Relaxed structures from a DFT study of these cases:
- Mo(C6H6)2 adsorbed on amorphous HfO2 with 6.7 OH per nm²
- the reaction O-H* + Mo(C6H6)2 → O-Mo(C6H6)(C6H6·H)* on amorphous HfO2 with 6.7 OH per nm²
- the reaction Mo(C6H6)2 → Mo(C6H6)* + C6H6 on amorphous HfO2 with 6.7 OH per nm²

They can include metastable forms and reference structures, such as a clean host or a free molecule. Learned potentials proposed many of the starting structures, and made any amorphous part.

A slab (C12H26Hf28MoO63), relaxed in r2SCAN+rVV10 with the first 49 atoms held:
130
Lattice="11.0452 0 0 -0.3012 10.8186 0 0 0 32.5" pbc="T T F"
H 3.936 6.808 6
O 4.146 7.474 6.655
H 0.503 1.544 7.021
H 2.618 3.776 7.006
O 1.034 0.885 7.479
O 1.971 3.436 7.627
H 6.892 8.544 7.691
O 1.544 9.102 7.87
O 9.528 8.735 8.066
Hf 3.057 7.979 8.209
H 4.377 10.627 8.22
O 2.018 6.307 8.3
O 4.565 9.685 8.312
O 6.901 8.256 8.61
Hf -0.088 9.996 8.558
O 10.165 4.413 8.75
Hf 2.333 1.742 8.914
O 4.261 1.958 8.916
Hf 1.026 4.792 8.981
H 6.879 6.044 8.958
O 9.872 0.572 9.287
O 6.962 5.309 9.578
O 7.57 2.533 9.751
Hf 8.725 8.243 9.782
O 1.72 0.124 9.932
Hf 5.617 9.168 10.042
O 1.548 3.061 10.13
Hf 8.717 4.309 10.109
O 3.958 7.954 10.117
Hf 5.618 2.347 10.356
O 9.403 6.454 10.39
O 10.53 9.066 10.431
O 5.564 0.263 10.567
Hf 8.797 1.012 10.78
O 7.66 9.826 10.836
O 0.983 5.385 10.872
O 5.046 4.194 10.951
O 6.887 7.56 10.973
O 9.74 2.813 11.216
Hf 6.206 5.764 11.69
O 1.466 8.172 11.661
Hf 0.732 10.249 11.7
Hf -0.152 6.857 11.828
Hf 0.517 3.438 11.92
O 7.726 4.499 11.956
O 4.279 2.08 12.061
O 6.846 1.814 12.203
Hf 3.387 7.977 12.179
O 5.192 9.052 12.168
O 9.955 0.165 12.265
O 0.979 1.478 12.341
O 4.173 6.112 12.329
O 2.796 10.179 12.549
Hf 5.151 0.299 12.635
O 10.304 5.039 12.602
Hf 7.386 8.696 12.743
Hf 4.024 4.003 12.771
O 9.41 8.091 12.793
O 2.087 3.87 13.164
O 6.733 6.889 13.465
O 6.692 10.458 13.485
Hf 7.488 3.13 13.593
O 5.776 4.24 13.606
O 0.453 9.906 13.73
O 0.396 6.871 13.923
Hf 10.791 1.065 13.994
O -0.07 3.155 14.235
O 3.021 8.111 14.241
O 8.861 1.728 14.268
O 4.437 0.148 14.532
Hf 10.233 5.152 14.592
O 8.278 4.721 14.763
Hf 10.167 8.594 14.755
O 7.946 8.765 14.835
Hf 2.253 10.086 14.762
H 5.801 4.878 14.905
O 3.211 5.199 15.015
Hf 7.913 0.125 15.138
O 1.567 1.223 15.08
O 6.566 1.863 15.083
Hf 1.862 3.33 15.169
O 3.895 2.851 15.281
Hf 7.432 6.701 15.374
Hf 1.941 6.798 15.38
O 9.632 10.521 15.402
O 9.47 6.841 15.624
O 0.763 5.049 15.827
O 5.887 5.321 15.826
O 1.001 8.623 15.863
Hf 4.931 1.341 16.084
H 7.995 2.91 16.63
O 3.121 10.694 16.715
O 6.248 10.697 16.707
Hf 4.211 4.675 16.803
O 6.664 7.637 16.973
H 6.15 9.767 16.988
O 2.993 6.47 17.164
H 10.017 1.579 17.347
O 2.398 3.563 17.253
C 8.634 3.264 17.427
H 2.515 10.748 17.458
O 5.173 2.848 17.564
H 6.08 7.135 17.562
H 1.711 4.085 17.687
C 9.771 2.522 17.828
H 7.447 5.051 17.759
H 3.186 6.926 17.986
H 5.965 2.925 18.124
C 8.325 4.492 18.067
O 4.944 5.525 18.493
C 10.591 3.008 18.879
H 5.592 5.074 19.041
C 9.144 4.981 19.111
H 6.124 0.886 19.229
H 0.406 2.434 19.201
C 10.278 4.237 19.517
H 8.905 5.921 19.592
Mo 8.471 2.861 19.675
H 7.988 10.627 19.801
C 6.768 1.343 19.97
C 7.995 0.723 20.302
H 10.899 4.596 20.329
H 5.43 3.008 20.367
C 6.384 2.549 20.609
C 8.836 1.304 21.283
H 9.781 0.837 21.532
C 7.232 3.139 21.577
C 8.456 2.513 21.917
H 6.944 4.066 22.059
H 9.11 2.966 22.653

A slab (C12H26Hf28MoO63), relaxed in r2SCAN+rVV10 with the first 49 atoms held:
130
Lattice="11.0452 0 0 -0.3012 10.8186 0 0 0 32.5" pbc="T T F"
H 3.936 6.808 6
O 4.146 7.474 6.655
H 0.503 1.544 7.021
H 2.618 3.776 7.006
O 1.034 0.885 7.479
O 1.971 3.436 7.627
H 6.892 8.544 7.691
O 1.544 9.102 7.87
O 9.528 8.735 8.066
Hf 3.057 7.979 8.209
H 4.377 10.627 8.22
O 2.018 6.307 8.3
O 4.565 9.685 8.312
O 6.901 8.256 8.61
Hf -0.088 9.996 8.558
O 10.165 4.413 8.75
Hf 2.333 1.742 8.914
O 4.261 1.958 8.916
Hf 1.026 4.792 8.981
H 6.879 6.044 8.958
O 9.872 0.572 9.287
O 6.962 5.309 9.578
O 7.57 2.533 9.751
Hf 8.725 8.243 9.782
O 1.72 0.124 9.932
Hf 5.617 9.168 10.042
O 1.548 3.061 10.13
Hf 8.717 4.309 10.109
O 3.958 7.954 10.117
Hf 5.618 2.347 10.356
O 9.403 6.454 10.39
O 10.53 9.066 10.431
O 5.564 0.263 10.567
Hf 8.797 1.012 10.78
O 7.66 9.826 10.836
O 0.983 5.385 10.872
O 5.046 4.194 10.951
O 6.887 7.56 10.973
O 9.74 2.813 11.216
Hf 6.206 5.764 11.69
O 1.466 8.172 11.661
Hf 0.732 10.249 11.7
Hf -0.152 6.857 11.828
Hf 0.517 3.438 11.92
O 7.726 4.499 11.956
O 4.279 2.08 12.061
O 6.846 1.814 12.203
Hf 3.387 7.977 12.179
O 5.192 9.052 12.168
O 9.968 0.177 12.254
O 0.995 1.486 12.343
O 4.171 6.117 12.336
Hf 5.164 0.299 12.638
O 10.282 5.04 12.579
O 2.794 10.189 12.552
Hf 4.031 3.981 12.787
O 9.398 8.11 12.811
Hf 7.372 8.67 12.766
O 2.078 3.948 13.158
O 6.755 6.863 13.473
O 6.708 10.45 13.498
Hf 7.473 3.138 13.593
O 5.787 4.287 13.597
O 0.448 9.911 13.726
O 0.407 6.866 13.892
Hf 10.779 1.067 13.981
O -0.073 3.153 14.195
O 3.012 8.123 14.245
O 8.851 1.74 14.28
O 4.456 0.099 14.538
Hf 10.243 5.145 14.559
O 8.288 4.708 14.82
Hf 10.156 8.612 14.753
Hf 2.248 10.094 14.757
H 5.714 4.98 14.885
O 7.888 8.724 14.919
O 6.524 1.877 15.016
O 1.55 1.232 15.073
O 3.878 2.864 15.081
Hf 1.857 3.328 15.134
O 3.205 5.256 15.068
Hf 7.89 0.157 15.155
Hf 7.498 6.635 15.408
Hf 1.905 6.816 15.353
O 9.599 10.519 15.36
O 9.523 6.834 15.571
O 0.753 5.034 15.796
O 5.813 5.412 15.808
O 0.983 8.639 15.853
Hf 4.878 1.409 16.019
O 3.088 10.767 16.707
O 6.528 0.069 16.754
Hf 4.164 4.79 16.842
O 2.412 3.555 17.203
O 2.869 6.519 17.21
H 9.287 4.648 17.319
O 7.111 7.115 17.343
H 6.141 10.103 17.308
H 2.749 0.102 17.409
H 8.463 9.319 17.389
O 5.055 2.91 17.492
H 1.698 4.007 17.672
H 6.396 6.596 17.752
H 2.864 7.038 18.015
H 0.245 5.921 18.112
H -0.212 9.006 18.097
H 5.556 2.981 18.309
C 9.349 4.988 18.346
C 8.719 9.207 18.435
O 5.001 5.469 18.518
H 7.291 4.444 18.76
C 10.46 5.743 18.782
C 10.058 9.014 18.857
Mo 8.698 7.054 19.11
C 8.2 4.852 19.179
H 6.653 9.072 19.168
H 4.874 6.07 19.251
C 7.708 9.054 19.419
C 10.479 6.229 20.137
C 10.391 9.451 20.221
H 0.296 9.935 20.425
C 8.178 5.386 20.491
H 0.26 6.832 20.491
C 8.172 8.696 20.714
C 9.359 6.046 20.975
H 7.306 5.267 21.119
C 9.442 9.297 21.157
H 7.433 8.439 21.464
H 9.366 6.486 21.963
H 9.557 9.648 22.177

A slab (C12H26Hf28MoO63), relaxed in r2SCAN+rVV10 with the first 49 atoms held:
130
Lattice="11.0452 0 0 -0.3012 10.8186 0 0 0 32.5" pbc="T T F"
H 3.936 6.808 6
O 4.146 7.474 6.655
H 0.503 1.544 7.021
H 2.618 3.776 7.006
O 1.034 0.885 7.479
O 1.971 3.436 7.627
H 6.892 8.544 7.691
O 1.544 9.102 7.87
O 9.528 8.735 8.066
Hf 3.057 7.979 8.209
H 4.377 10.627 8.22
O 2.018 6.307 8.3
O 4.565 9.685 8.312
O 6.901 8.256 8.61
Hf -0.088 9.996 8.558
O 10.165 4.413 8.75
Hf 2.333 1.742 8.914
O 4.261 1.958 8.916
Hf 1.026 4.792 8.981
H 6.879 6.044 8.958
O 9.872 0.572 9.287
O 6.962 5.309 9.578
O 7.57 2.533 9.751
Hf 8.725 8.243 9.782
O 1.72 0.124 9.932
Hf 5.617 9.168 10.042
O 1.548 3.061 10.13
Hf 8.717 4.309 10.109
O 3.958 7.954 10.117
Hf 5.618 2.347 10.356
O 9.403 6.454 10.39
O 10.53 9.066 10.431
O 5.564 0.263 10.567
Hf 8.797 1.012 10.78
O 7.66 9.826 10.836
O 0.983 5.385 10.872
O 5.046 4.194 10.951
O 6.887 7.56 10.973
O 9.74 2.813 11.216
Hf 6.206 5.764 11.69
O 1.466 8.172 11.661
Hf 0.732 10.249 11.7
Hf -0.152 6.857 11.828
Hf 0.517 3.438 11.92
O 7.726 4.499 11.956
O 4.279 2.08 12.061
O 6.846 1.814 12.203
Hf 3.387 7.977 12.179
O 5.192 9.052 12.168
O 9.964 0.171 12.257
O 0.986 1.481 12.339
O 4.171 6.115 12.328
Hf 5.156 0.299 12.637
O 10.287 5.037 12.578
O 2.799 10.184 12.553
Hf 4.023 4 12.767
O 9.398 8.105 12.804
Hf 7.372 8.674 12.766
O 2.083 3.896 13.16
O 6.746 6.862 13.476
O 6.697 10.451 13.5
Hf 7.474 3.129 13.6
O 5.774 4.254 13.594
O 0.451 9.911 13.726
O 0.409 6.865 13.892
Hf 10.783 1.065 13.983
O -0.076 3.152 14.209
O 3.022 8.122 14.246
O 8.852 1.729 14.268
O 4.442 0.146 14.538
Hf 10.243 5.15 14.557
Hf 10.159 8.607 14.749
O 8.286 4.707 14.796
Hf 2.25 10.095 14.759
H 5.731 4.927 14.885
O 7.895 8.73 14.902
O 3.201 5.228 15.023
O 1.564 1.229 15.067
O 6.546 1.875 15.069
Hf 7.898 0.145 15.153
O 3.894 2.881 15.237
Hf 1.856 3.33 15.155
Hf 7.481 6.627 15.403
Hf 1.92 6.808 15.364
O 9.607 10.516 15.37
O 9.509 6.837 15.567
O 0.755 5.043 15.795
O 5.831 5.356 15.806
O 0.983 8.632 15.849
Hf 4.903 1.376 16.071
O 3.109 10.717 16.712
Hf 4.163 4.722 16.815
O 6.241 10.81 16.755
H 9.354 4.491 17.033
O 2.369 3.562 17.229
O 2.884 6.47 17.186
H 6.126 9.965 17.208
O 6.975 7.212 17.28
H 2.493 10.807 17.446
H 8.634 9.184 17.505
O 5.047 2.863 17.583
H 6.165 6.807 17.646
H 1.675 4.041 17.697
H 3.088 6.926 18.006
H 7.175 4.208 18.081
C 9.254 4.748 18.076
H -0.121 8.528 18.246
H 0.167 5.655 18.274
H 5.507 2.865 18.426
O 4.893 5.636 18.454
C 8.837 8.933 18.539
C 7.991 4.554 18.704
C 10.29 5.401 18.781
H 5.633 5.448 19.041
Mo 8.536 6.725 19.019
C 10.126 8.559 18.98
H 6.749 8.97 19.193
C 7.783 8.813 19.477
C 7.773 4.886 20.069
C 10.12 5.678 20.177
C 10.451 8.823 20.388
H 6.832 4.679 20.563
H -0.151 6.192 20.728
H 0.401 9.153 20.665
C 8.87 5.454 20.797
C 8.138 8.31 20.753
C 9.455 8.7 21.28
H 7.34 8.093 21.453
H 8.736 5.747 21.83
H 9.577 8.927 22.333

A slab (C12H26Hf28MoO63), relaxed in r2SCAN+rVV10 with the first 49 atoms held:
130
Lattice="11.0452 0 0 -0.3012 10.8186 0 0 0 32.5" pbc="T T F"
H 3.936 6.808 6
O 4.146 7.474 6.655
H 0.503 1.544 7.021
H 2.618 3.776 7.006
O 1.034 0.885 7.479
O 1.971 3.436 7.627
H 6.892 8.544 7.691
O 1.544 9.102 7.87
O 9.528 8.735 8.066
Hf 3.057 7.979 8.209
H 4.377 10.627 8.22
O 2.018 6.307 8.3
O 4.565 9.685 8.312
O 6.901 8.256 8.61
Hf -0.088 9.996 8.558
O 10.165 4.413 8.75
Hf 2.333 1.742 8.914
O 4.261 1.958 8.916
Hf 1.026 4.792 8.981
H 6.879 6.044 8.958
O 9.872 0.572 9.287
O 6.962 5.309 9.578
O 7.57 2.533 9.751
Hf 8.725 8.243 9.782
O 1.72 0.124 9.932
Hf 5.617 9.168 10.042
O 1.548 3.061 10.13
Hf 8.717 4.309 10.109
O 3.958 7.954 10.117
Hf 5.618 2.347 10.356
O 9.403 6.454 10.39
O 10.53 9.066 10.431
O 5.564 0.263 10.567
Hf 8.797 1.012 10.78
O 7.66 9.826 10.836
O 0.983 5.385 10.872
O 5.046 4.194 10.951
O 6.887 7.56 10.973
O 9.74 2.813 11.216
Hf 6.206 5.764 11.69
O 1.466 8.172 11.661
Hf 0.732 10.249 11.7
Hf -0.152 6.857 11.828
Hf 0.517 3.438 11.92
O 7.726 4.499 11.956
O 4.279 2.08 12.061
O 6.846 1.814 12.203
Hf 3.387 7.977 12.179
O 5.192 9.052 12.168
O 9.952 0.168 12.266
O 0.981 1.479 12.339
O 4.177 6.116 12.336
O 2.789 10.184 12.546
Hf 5.153 0.299 12.631
O 10.29 5.041 12.587
Hf 7.382 8.694 12.747
Hf 4.037 3.992 12.798
O 9.402 8.094 12.793
O 2.087 3.91 13.15
O 6.739 6.885 13.474
O 6.696 10.461 13.485
Hf 7.488 3.131 13.6
O 5.799 4.269 13.609
O 0.441 9.905 13.728
O 0.383 6.884 13.913
Hf 10.782 1.062 13.986
O -0.073 3.156 14.203
O 3.011 8.117 14.238
O 8.86 1.731 14.283
O 4.445 0.099 14.531
Hf 10.232 5.159 14.567
O 8.294 4.693 14.817
Hf 10.151 8.597 14.752
O 7.938 8.762 14.845
Hf 2.24 10.081 14.76
H 5.818 4.854 14.944
O 3.226 5.232 15.02
Hf 7.902 0.132 15.144
O 1.56 1.225 15.064
O 6.557 1.872 15.074
O 3.905 2.859 15.137
Hf 1.857 3.321 15.136
Hf 7.428 6.687 15.384
Hf 1.928 6.805 15.367
O 9.623 10.522 15.405
O 9.468 6.836 15.629
O 0.769 5.052 15.778
O 5.9 5.292 15.868
O 0.988 8.626 15.86
Hf 4.894 1.361 16.029
O 3.079 10.74 16.705
O 6.221 10.73 16.707
H 9.71 2.959 16.771
Hf 4.176 4.715 16.807
O 6.672 7.62 16.986
H 6.108 9.808 17.003
O 2.421 3.528 17.18
O 2.946 6.485 17.169
H 2.738 0.089 17.403
H 10.539 0.762 17.629
O 5.003 2.816 17.555
H 6.093 7.119 17.579
C 10.312 2.922 17.677
H 1.718 3.923 17.714
H 10.266 5.077 18.002
H 3.117 6.932 18.001
C 10.765 1.673 18.175
H 7.105 3.819 18.449
C 10.606 4.122 18.384
H 5.299 2.768 18.467
O 4.849 5.538 18.529
H 7.119 1.308 18.626
H 5.484 5.122 19.115
C 0.446 1.618 19.39
C 7.411 3.34 19.375
C 7.443 1.918 19.462
C 0.317 4.062 19.586
H 0.77 0.66 19.781
Mo 9.522 2.743 19.773
C 0.746 2.81 20.096
H 0.537 4.975 20.127
H 7.871 5.211 20.383
C 7.874 4.129 20.461
C 7.961 1.296 20.625
H 8.008 0.215 20.679
H 1.309 2.768 21.021
C 8.399 3.5 21.617
C 8.45 2.085 21.695
H 8.777 4.103 22.433
H 8.865 1.607 22.574

A slab (C12H26Hf28MoO63), relaxed in r2SCAN+rVV10 with the first 49 atoms held:
130
Lattice="11.0452 0 0 -0.3012 10.8186 0 0 0 32.5" pbc="T T F"
H 3.936 6.808 6
O 4.146 7.474 6.655
H 0.503 1.544 7.021
H 2.618 3.776 7.006
O 1.034 0.885 7.479
O 1.971 3.436 7.627
H 6.892 8.544 7.691
O 1.544 9.102 7.87
O 9.528 8.735 8.066
Hf 3.057 7.979 8.209
H 4.377 10.627 8.22
O 2.018 6.307 8.3
O 4.565 9.685 8.312
O 6.901 8.256 8.61
Hf -0.088 9.996 8.558
O 10.165 4.413 8.75
Hf 2.333 1.742 8.914
O 4.261 1.958 8.916
Hf 1.026 4.792 8.981
H 6.879 6.044 8.958
O 9.872 0.572 9.287
O 6.962 5.309 9.578
O 7.57 2.533 9.751
Hf 8.725 8.243 9.782
O 1.72 0.124 9.932
Hf 5.617 9.168 10.042
O 1.548 3.061 10.13
Hf 8.717 4.309 10.109
O 3.958 7.954 10.117
Hf 5.618 2.347 10.356
O 9.403 6.454 10.39
O 10.53 9.066 10.431
O 5.564 0.263 10.567
Hf 8.797 1.012 10.78
O 7.66 9.826 10.836
O 0.983 5.385 10.872
O 5.046 4.194 10.951
O 6.887 7.56 10.973
O 9.74 2.813 11.216
Hf 6.206 5.764 11.69
O 1.466 8.172 11.661
Hf 0.732 10.249 11.7
Hf -0.152 6.857 11.828
Hf 0.517 3.438 11.92
O 7.726 4.499 11.956
O 4.279 2.08 12.061
O 6.846 1.814 12.203
Hf 3.387 7.977 12.179
O 5.192 9.052 12.168
O 9.956 0.165 12.265
O 0.98 1.478 12.341
O 4.173 6.112 12.328
O 2.796 10.179 12.549
Hf 5.152 0.299 12.635
O 10.304 5.039 12.602
Hf 7.386 8.696 12.743
Hf 4.025 4.003 12.773
O 9.41 8.091 12.793
O 2.087 3.873 13.164
O 6.733 6.889 13.466
O 6.692 10.458 13.485
Hf 7.489 3.13 13.592
O 5.778 4.241 13.606
O 0.453 9.906 13.73
O 0.396 6.871 13.923
Hf 10.791 1.065 13.993
O -0.07 3.154 14.234
O 3.02 8.111 14.241
O 8.861 1.728 14.267
O 4.437 0.145 14.531
Hf 10.234 5.152 14.591
O 8.28 4.72 14.763
Hf 10.166 8.594 14.755
O 7.946 8.764 14.835
Hf 2.252 10.085 14.762
H 5.806 4.873 14.908
O 3.215 5.201 15.016
Hf 7.913 0.125 15.138
O 1.567 1.223 15.08
O 6.567 1.864 15.084
Hf 1.863 3.329 15.168
O 3.896 2.851 15.272
Hf 7.433 6.699 15.374
Hf 1.941 6.798 15.38
O 9.631 10.52 15.401
O 9.471 6.841 15.624
O 0.765 5.048 15.826
O 5.893 5.315 15.83
O 1.002 8.623 15.863
Hf 4.93 1.342 16.08
H 7.995 2.929 16.628
O 3.121 10.695 16.714
O 6.245 10.697 16.705
Hf 4.212 4.678 16.803
O 6.664 7.634 16.973
H 6.146 9.766 16.985
O 2.993 6.471 17.164
H 10.01 1.557 17.289
O 2.402 3.56 17.25
C 8.651 3.26 17.421
H 2.514 10.753 17.457
O 5.164 2.846 17.566
H 6.082 7.131 17.564
H 1.714 4.077 17.688
C 9.785 2.495 17.789
H 7.495 5.057 17.807
H 3.184 6.928 17.987
H 5.959 2.921 18.121
C 8.368 4.478 18.091
O 4.945 5.529 18.492
C 10.629 2.95 18.835
H 5.59 5.078 19.044
H 0.441 2.357 19.132
C 9.213 4.936 19.128
H 6.166 0.854 19.21
C 10.344 4.17 19.5
H 8.994 5.87 19.633
Mo 8.524 2.815 19.663
H 8.033 10.581 19.739
C 6.818 1.298 19.951
C 8.048 0.669 20.259
H -0.061 4.506 20.308
H 5.491 2.961 20.389
C 6.446 2.494 20.613
C 8.901 1.23 21.24
H 9.848 0.757 21.47
C 7.306 3.065 21.583
C 8.532 2.429 21.899
H 7.027 3.985 22.083
H 9.194 2.867 22.635

A slab (C6H20Hf28MoO63), relaxed in r2SCAN+rVV10 with the first 49 atoms held:
118
Lattice="11.0452 0 0 -0.3012 10.8186 0 0 0 32.5" pbc="T T F"
H 3.936 6.808 6
O 4.146 7.474 6.655
H 0.503 1.544 7.021
H 2.618 3.776 7.006
O 1.034 0.885 7.479
O 1.971 3.436 7.627
H 6.892 8.544 7.691
O 1.544 9.102 7.87
O 9.528 8.735 8.066
Hf 3.057 7.979 8.209
H 4.377 10.627 8.22
O 2.018 6.307 8.3
O 4.565 9.685 8.312
O 6.901 8.256 8.61
Hf -0.088 9.996 8.558
O 10.165 4.413 8.75
Hf 2.333 1.742 8.914
O 4.261 1.958 8.916
Hf 1.026 4.792 8.981
H 6.879 6.044 8.958
O 9.872 0.572 9.287
O 6.962 5.309 9.578
O 7.57 2.533 9.751
Hf 8.725 8.243 9.782
O 1.72 0.124 9.932
Hf 5.617 9.168 10.042
O 1.548 3.061 10.13
Hf 8.717 4.309 10.109
O 3.958 7.954 10.117
Hf 5.618 2.347 10.356
O 9.403 6.454 10.39
O 10.53 9.066 10.431
O 5.564 0.263 10.567
Hf 8.797 1.012 10.78
O 7.66 9.826 10.836
O 0.983 5.385 10.872
O 5.046 4.194 10.951
O 6.887 7.56 10.973
O 9.74 2.813 11.216
Hf 6.206 5.764 11.69
O 1.466 8.172 11.661
Hf 0.732 10.249 11.7
Hf -0.152 6.857 11.828
Hf 0.517 3.438 11.92
O 7.726 4.499 11.956
O 4.279 2.08 12.061
O 6.846 1.814 12.203
Hf 3.387 7.977 12.179
O 5.192 9.052 12.168
O 9.98 0.176 12.229
O 1.001 1.492 12.325
O 4.167 6.11 12.323
O 2.807 10.178 12.542
Hf 5.182 0.298 12.642
O 10.299 5.051 12.599
Hf 4.019 3.998 12.756
O 9.376 8.087 12.848
Hf 7.396 8.688 12.768
O 2.08 3.903 13.168
O 6.702 6.891 13.455
O 6.715 10.431 13.547
Hf 7.478 3.096 13.609
O 5.773 4.243 13.58
O 0.466 9.91 13.723
O 0.378 6.874 13.947
Hf 10.779 1.083 13.956
O -0.087 3.175 14.216
O 3.037 8.107 14.233
O 8.846 1.727 14.283
O 4.435 0.154 14.524
Hf 10.235 5.159 14.586
Hf 2.258 10.089 14.735
O 8.29 4.667 14.793
Hf 10.196 8.612 14.845
H 5.746 4.735 14.905
O 3.212 5.227 15.033
O 7.907 8.726 15.025
O 1.555 1.245 15.065
O 6.532 1.875 15.063
Hf 7.919 0.118 15.227
Hf 1.847 3.325 15.156
O 3.879 2.89 15.271
Hf 7.375 6.535 15.322
O 9.64 10.56 15.263
Hf 1.947 6.804 15.366
O 9.412 6.813 15.691
O 0.746 5.052 15.828
O 5.861 5.164 15.834
O 1.058 8.637 15.851
Hf 4.894 1.357 16.069
O 3.094 10.711 16.696
O 6.477 0.044 16.775
Hf 4.155 4.679 16.82
O 6.605 7.346 17.016
O 2.333 3.578 17.246
O 2.943 6.467 17.191
Mo 8.521 8.282 17.291
H 6.191 10.042 17.29
H -0.057 10.093 17.378
H 2.486 10.779 17.438
O 4.992 2.812 17.623
H 1.651 4.143 17.627
H 6.055 6.858 17.662
H 9.126 0.456 17.802
H 3.134 6.953 17.996
C 10.22 9.615 17.967
H 0.268 7.755 18.173
C 8.968 10.256 18.159
H 5.512 2.798 18.427
C 10.406 8.285 18.434
O 4.968 5.578 18.47
H 5.619 5.153 19.031
C 7.952 9.628 18.957
C 9.407 7.65 19.233
H 7.03 10.147 19.184
C 8.208 8.341 19.503
H 9.547 6.636 19.586
H 7.403 7.82 20.012

A slab (C12H26Hf28MoO63), relaxed in r2SCAN+rVV10 with the first 49 atoms held:
130
Lattice="11.0452 0 0 -0.3012 10.8186 0 0 0 32.5" pbc="T T F"
H 3.936 6.808 6
O 4.146 7.474 6.655
H 0.503 1.544 7.021
H 2.618 3.776 7.006
O 1.034 0.885 7.479
O 1.971 3.436 7.627
H 6.892 8.544 7.691
O 1.544 9.102 7.87
O 9.528 8.735 8.066
Hf 3.057 7.979 8.209
H 4.377 10.627 8.22
O 2.018 6.307 8.3
O 4.565 9.685 8.312
O 6.901 8.256 8.61
Hf -0.088 9.996 8.558
O 10.165 4.413 8.75
Hf 2.333 1.742 8.914
O 4.261 1.958 8.916
Hf 1.026 4.792 8.981
H 6.879 6.044 8.958
O 9.872 0.572 9.287
O 6.962 5.309 9.578
O 7.57 2.533 9.751
Hf 8.725 8.243 9.782
O 1.72 0.124 9.932
Hf 5.617 9.168 10.042
O 1.548 3.061 10.13
Hf 8.717 4.309 10.109
O 3.958 7.954 10.117
Hf 5.618 2.347 10.356
O 9.403 6.454 10.39
O 10.53 9.066 10.431
O 5.564 0.263 10.567
Hf 8.797 1.012 10.78
O 7.66 9.826 10.836
O 0.983 5.385 10.872
O 5.046 4.194 10.951
O 6.887 7.56 10.973
O 9.74 2.813 11.216
Hf 6.206 5.764 11.69
O 1.466 8.172 11.661
Hf 0.732 10.249 11.7
Hf -0.152 6.857 11.828
Hf 0.517 3.438 11.92
O 7.726 4.499 11.956
O 4.279 2.08 12.061
O 6.846 1.814 12.203
Hf 3.387 7.977 12.179
O 5.192 9.052 12.168
O 9.958 0.164 12.263
O 0.981 1.479 12.342
O 4.173 6.112 12.329
O 2.797 10.179 12.549
Hf 5.149 0.299 12.634
O 10.305 5.038 12.601
Hf 7.385 8.699 12.742
Hf 4.025 4.003 12.771
O 9.409 8.091 12.791
O 2.087 3.874 13.166
O 6.73 6.89 13.465
O 6.689 10.461 13.485
Hf 7.489 3.13 13.595
O 5.775 4.24 13.606
O 0.454 9.906 13.73
O 0.395 6.871 13.924
Hf 10.793 1.066 13.995
O -0.07 3.155 14.238
O 3.02 8.11 14.242
O 8.861 1.727 14.258
O 4.438 0.148 14.532
Hf 10.233 5.154 14.59
O 8.28 4.723 14.754
Hf 10.164 8.595 14.753
O 7.946 8.767 14.83
Hf 2.253 10.085 14.763
H 5.809 4.862 14.916
O 3.215 5.202 15.023
Hf 7.913 0.13 15.135
O 1.57 1.223 15.079
O 6.572 1.873 15.098
Hf 1.864 3.329 15.17
O 3.896 2.849 15.284
Hf 7.425 6.7 15.367
Hf 1.94 6.798 15.383
O 9.63 10.522 15.4
O 9.464 6.844 15.622
O 0.762 5.05 15.827
O 5.9 5.3 15.839
O 1 8.623 15.864
Hf 4.932 1.336 16.088
O 3.121 10.688 16.714
O 6.251 10.701 16.708
H 7.58 3.339 16.788
Hf 4.209 4.673 16.809
O 6.62 7.659 16.939
H 6.152 9.768 16.982
O 2.982 6.462 17.176
O 2.388 3.566 17.256
H 9.281 1.566 17.351
C 8.361 3.54 17.509
H 6.025 7.16 17.52
H 2.513 10.746 17.457
O 5.138 2.83 17.582
H 1.699 4.096 17.677
C 9.325 2.549 17.809
H 7.691 5.572 17.927
H 3.185 6.933 17.988
C 8.439 4.812 18.131
H 5.911 2.921 18.166
O 4.968 5.533 18.481
C 10.366 2.827 18.729
H 0.051 2.063 18.967
H 5.699 5.12 18.954
C 9.482 5.096 19.044
C 10.445 4.103 19.341
H 9.538 6.07 19.516
H 6.351 0.909 19.765
Mo 8.384 3.227 19.781
H 0.184 4.307 20.062
H 5.277 3.137 20.171
C 6.84 1.643 20.396
C 6.245 2.913 20.605
H 8.541 0.369 20.839
C 8.079 1.335 21.007
C 6.898 3.882 21.405
H 6.448 4.857 21.548
C 8.723 2.298 21.823
C 8.137 3.573 22.016
H 9.678 2.068 22.278
H 8.645 4.317 22.619
